Relaxed surfaces of NaTaNb2O5F6 (C2/c)

Miller indices refer to the conventional cell with roughly a = 11.2 Å, b = 6.1 Å, c = 13.9 Å, beta = 105.7°. A slab's termination, or an adsorbate's site, needn't be the most stable one. Unless it was free, the lattice is the bulk crystal's, which may come from another functional.

A (001) slab (24 F, 4 Na, 8 Nb, 20 O and 4 Ta atoms), relaxed in r2SCAN:
60
Lattice="6.3779 0 0 -0.5578 10.7055 0 0 0 28.3199" pbc="T T F"
Na -0.445 8.912 7.842
F 4.819 3.866 8.949
F 1.758 5.117 8.938
F 5.209 7.202 8.948
F 1.402 9.114 8.938
F 4.677 10.319 8.913
F 2.366 1.762 8.954
O 6.063 5.357 10.71
O 2.597 10.672 10.72
Nb 2.064 1.699 10.804
O 4.828 1.715 10.785
O 0.666 3.195 10.794
Nb 5.018 3.551 10.782
Ta 1.684 5.044 10.813
O 0.627 0.536 10.866
O 2.997 3.53 10.92
O 3.555 5.89 10.904
Nb 4.99 7.022 10.873
O 1.384 7.088 10.866
O 3.59 8.545 10.871
O -0.454 8.884 10.88
Nb 1.569 8.906 10.873
Ta 4.583 10.409 10.854
F 2.479 1.605 12.677
F 5.017 3.935 12.663
F 1.505 5.097 12.726
F 5.369 7.025 12.738
F 1.517 9.269 12.741
F 4.465 10.435 12.751
Na 3.189 0 14.16
Na -0.279 5.353 14.16
F 1.355 0.27 15.568
F 4.303 1.436 15.579
F 0.451 3.68 15.582
F 4.315 5.608 15.594
F 3.341 9.1 15.643
F 0.803 6.77 15.657
Nb 4.251 1.8 17.447
O 6.274 1.822 17.44
O 2.231 2.16 17.449
Nb 0.831 3.684 17.446
O 2.265 4.816 17.416
O 2.823 7.176 17.4
Ta 1.237 0.296 17.466
O 4.436 3.618 17.454
Ta 4.136 5.661 17.507
Nb 0.802 7.155 17.538
O 5.154 7.511 17.525
O 0.992 8.99 17.535
Nb 3.756 9.007 17.516
O 5.193 10.17 17.454
O 3.223 0.034 17.6
O -0.243 5.348 17.61
F 1.143 0.387 19.406
F 4.418 1.591 19.382
F 0.611 3.503 19.372
F 4.062 5.589 19.382
F 1.002 6.84 19.371
F 3.454 8.943 19.366
Na 6.266 1.793 20.478

A (001) slab (12 F, 2 Na, 4 Nb, 10 O and 2 Ta atoms), relaxed in r2SCAN with the first 14 atoms held:
30
Lattice="6.0927 0 0 -3.0463 5.6034 0 0 0 26.8664" pbc="T T F"
O 5.296 0.294 10.849
Nb 3.599 1.007 10.816
Nb 0.553 2.7 10.793
O 2.25 3.413 10.761
Ta -2.21 4.655 10.805
O -0.095 4.655 10.805
O 1.538 0.939 10.978
F 3.504 1.401 12.683
F 0.221 2.544 12.669
F -2.182 4.465 12.706
Na -1.523 2.802 14.16
F 5.229 1.138 15.613
F -0.458 4.203 15.636
F 2.825 3.06 15.65
Na 1.517 0.908 7.836
F 3.356 1.096 8.847
F 0.467 2.433 8.827
F -2.252 4.796 8.839
O 4.584 2.769 10.56
O 1.508 4.654 17.343
O 3.139 0.942 17.52
Nb -0.536 4.594 17.548
O -2.252 5.315 17.48
Ta 5.263 0.942 17.561
O 0.797 2.179 17.551
O -1.541 2.838 17.628
Nb 2.505 2.904 17.57
F 5.231 0.839 19.41
F 2.639 3.266 19.38
F -0.259 4.376 19.364

A (101) slab (36 F, 6 Na, 12 Nb, 30 O and 6 Ta atoms), relaxed in r2SCAN:
90
Lattice="6.0927 0 0 0 20.1267 0 0 0 27.9669" pbc="T T F"
F 5.544 5.527 7.206
F 3.595 15.59 7.206
F 2.281 3.525 8.76
F 0.765 13.589 8.76
Nb 5.625 5.998 8.987
Nb 3.514 16.062 8.987
O 1.419 6.257 9.224
O 1.627 16.32 9.224
F 5.391 7.881 9.308
F 3.748 17.945 9.308
O 3.87 5.69 9.538
O 5.269 15.753 9.538
O 0.072 4.515 10.126
O 2.974 14.578 10.126
Ta 2.239 4.751 10.183
Ta 0.807 14.814 10.183
F 5.606 1.587 10.408
Na 4.661 9.708 10.355
F 3.533 11.651 10.408
Na 4.478 19.771 10.355
O 3.874 3.727 11.066
O 5.265 13.791 11.066
F 2.736 0.753 11.195
F 0.31 10.816 11.195
O 1.51 3.157 11.383
O 1.536 13.221 11.383
Nb 5.521 3.14 11.557
Nb 3.618 13.204 11.557
F 2.112 5.725 11.841
F 0.934 15.789 11.841
F 3.957 9.37 12.462
F 5.182 19.433 12.462
Nb 2.402 1.967 12.666
Nb 0.645 12.03 12.666
O 4.465 1.967 12.819
O 4.674 12.03 12.819
F 5.844 4.315 13.029
F 3.295 14.378 13.029
O 0.698 1.439 13.152
O 2.349 11.502 13.152
F 2.537 3.427 13.894
F 0.51 13.49 13.894
O 3.068 0.479 13.983
Ta 5.148 0.479 13.983
Na 1.523 5.511 13.983
Ta 3.991 10.542 13.983
O 6.071 10.542 13.983
Na 1.523 15.574 13.983
F 0.51 7.595 14.073
F 2.537 17.658 14.073
O 2.349 9.582 14.815
O 0.698 19.646 14.815
F 3.295 6.706 14.938
F 5.844 16.77 14.938
O 4.674 9.054 15.148
O 4.465 19.118 15.148
Nb 0.645 9.054 15.301
Nb 2.402 19.118 15.301
F 5.182 1.652 15.505
F 3.957 11.715 15.505
F 0.934 5.296 16.126
F 2.112 15.359 16.126
Nb 3.618 7.881 16.41
Nb 5.521 17.944 16.41
O 1.536 7.864 16.584
O 1.51 17.927 16.584
F 2.736 0.205 16.772
F 0.31 10.268 16.772
O 5.265 7.294 16.901
O 3.874 17.357 16.901
Na 4.478 1.314 17.612
F 3.533 9.434 17.558
Na 4.661 11.377 17.612
F 5.606 19.497 17.558
Ta 0.807 6.27 17.784
O 2.974 6.506 17.841
Ta 2.239 16.334 17.784
O 0.072 16.57 17.841
O 5.269 5.331 18.429
O 3.87 15.395 18.429
F 3.748 3.14 18.659
O 1.627 4.765 18.743
F 5.391 13.203 18.659
O 1.419 14.828 18.743
Nb 3.514 5.023 18.98
Nb 5.625 15.086 18.98
F 0.765 7.496 19.207
F 2.281 17.559 19.207
F 3.595 5.494 20.761
F 5.544 15.558 20.761

A (10-1) slab (36 F, 6 Na, 12 Nb, 30 O and 6 Ta atoms), relaxed in r2SCAN:
90
Lattice="6.0927 0 0 0 15.3316 0 0 0 30.6385" pbc="T T F"
F 0.639 4.934 7.1
F 2.408 12.599 7.1
O 4.56 4.52 8.657
O 4.579 12.186 8.657
Nb 0.372 4.302 8.824
Nb 2.674 11.968 8.824
F 0.266 2.442 9.147
F 2.781 10.108 9.147
O 2.144 4.603 9.349
O 0.902 12.269 9.349
F 3.84 7.025 9.67
F 5.299 14.691 9.67
Ta 3.769 5.213 10.31
Ta 5.37 12.879 10.31
O 5.944 5.289 10.417
O 3.195 12.955 10.417
Na 4.668 1.404 10.523
Na 4.471 9.07 10.523
F 3.944 3.484 11.143
F 5.195 11.15 11.143
F 2.893 0.256 11.366
F 0.154 7.921 11.366
O 2.155 5.825 11.516
O 0.891 13.491 11.516
O 4.509 5.996 12.112
O 4.63 13.662 12.112
Nb 0.484 6.202 12.173
Nb 2.563 13.867 12.173
F 5.682 0.821 12.406
F 3.457 8.487 12.406
F 0.4 4.718 13.375
F 2.646 12.384 13.375
Nb 3.577 6.965 13.574
O 1.525 7.18 13.578
Nb 5.562 14.631 13.574
O 1.522 14.846 13.578
O 5.29 7.326 14.181
O 3.849 14.992 14.181
F 3.219 5.261 14.365
F 5.92 12.927 14.365
F 2.224 1.998 14.589
F 0.823 9.664 14.589
O 0.113 0.232 15.319
Ta 2.217 0.232 15.319
Na 1.523 4.064 15.319
Ta 0.829 7.897 15.319
O 2.933 7.897 15.319
Na 1.523 11.73 15.319
F 0.823 6.131 16.05
F 2.224 13.797 16.05
F 5.92 2.868 16.274
F 3.219 10.534 16.274
O 3.849 0.803 16.458
O 5.29 8.469 16.458
O 1.522 0.949 17.06
Nb 5.562 1.164 17.065
O 1.525 8.615 17.06
Nb 3.577 8.83 17.065
F 2.646 3.411 17.264
F 0.4 11.077 17.264
F 3.457 7.308 18.233
F 5.682 14.974 18.233
Nb 2.563 1.927 18.466
O 4.63 2.133 18.527
Nb 0.484 9.593 18.466
O 4.509 9.799 18.527
O 0.891 2.304 19.123
O 2.155 9.969 19.123
F 2.893 0.207 19.273
F 0.154 7.873 19.273
F 5.195 4.644 19.496
F 3.944 12.31 19.496
Na 4.471 6.725 20.116
Na 4.668 14.39 20.116
O 3.195 2.84 20.221
O 5.944 10.505 20.221
Ta 5.37 2.916 20.328
Ta 3.769 10.581 20.328
F 5.299 1.104 20.969
F 3.84 8.77 20.969
O 0.902 3.526 21.29
O 2.144 11.191 21.29
F 2.781 5.687 21.491
F 0.266 13.353 21.491
Nb 2.674 3.827 21.814
Nb 0.372 11.493 21.814
O 4.579 3.609 21.981
O 4.56 11.274 21.981
F 2.408 3.195 23.539
F 0.639 10.861 23.539

A (111) slab (36 F, 6 Na, 12 Nb, 30 O and 6 Ta atoms), relaxed in r2SCAN:
90
Lattice="6.3779 0 0 0.4222 15.2125 0 0 0 29.9953" pbc="T T F"
F 5.204 11.365 7.098
F 3.278 3.711 7.169
O 1.114 10.841 8.725
O 0.994 3.173 8.762
Ta 5.62 10.731 8.786
Nb 2.825 3.069 8.85
F 5.787 8.855 9.074
F 2.71 1.187 9.164
O 4.763 2.894 9.439
O 3.751 10.495 9.398
F 6.375 5.47 9.528
F 2.203 13.088 9.474
O 5.653 12.024 10.109
O 2.806 4.314 10.211
Nb 2.311 11.307 10.223
Nb 6.147 3.712 10.302
Na 1.425 15.205 10.287
Na 0.841 7.553 10.367
F 1.673 9.66 10.999
F 0.419 2.072 11.081
F 2.684 6.666 11.361
F 5.919 14.299 11.353
O 4.906 4.493 11.617
O 3.585 12.099 11.596
O 1.191 12.116 11.789
O 0.955 4.519 11.894
Nb 5.588 12.515 11.997
Ta 2.922 4.894 12.08
F 6.192 6.988 12.239
F 2.35 14.597 12.185
F 5.53 10.866 12.961
F 3.015 3.249 13.058
Ta 2.406 12.977 13.206
Nb 6.157 5.395 13.315
O 4.148 5.77 13.413
O 4.409 13.373 13.355
O 0.457 13.241 13.742
O 1.77 5.67 13.786
F 5.861 3.682 14.098
F 2.633 11.284 14.059
F 4.776 0.437 14.309
F 3.465 8.078 14.401
Na 4.093 2.477 14.998
Nb 3.148 6.295 15.028
O 6.001 6.278 15.032
Na 4.305 10.084 14.998
O 2.608 13.89 14.963
Nb 5.461 13.873 14.968
F 5.144 12.089 15.594
F 3.411 4.517 15.686
F 2.326 1.273 15.897
F 5.976 8.883 15.936
O 0.461 14.497 16.209
O 1.775 6.926 16.253
O 4.2 6.794 16.64
O 4.462 14.397 16.582
Nb 2.452 14.772 16.68
Ta 6.203 7.19 16.789
F 5.172 1.705 16.937
F 3.079 9.302 17.034
F 6.259 5.57 17.811
F 2.417 13.179 17.757
Ta 5.265 0.061 17.915
Nb 3.021 7.652 17.999
O 0.854 0.436 18.102
O 1.04 8.051 18.206
O 3.281 0.461 18.378
O 5.024 8.068 18.399
F 2.69 5.869 18.642
F 5.925 13.501 18.634
F 1.39 2.883 18.914
F 0.558 10.507 18.996
Na 1.39 12.614 19.628
Nb 2.04 1.243 19.693
Na 0.806 4.962 19.708
O 5.381 0.64 19.785
Nb 6.298 8.861 19.772
O 2.956 8.144 19.886
F 6.406 7.079 20.522
F 2.234 14.698 20.467
O 3.424 2.061 20.556
O 4.858 9.673 20.597
F 5.477 3.768 20.831
F 2.822 11.312 20.922
Nb 5.362 1.885 21.145
O 0.815 1.782 21.233
Ta 2.989 9.436 21.209
O 1.117 9.326 21.27
F 4.908 1.244 22.826
F 3.405 8.802 22.897
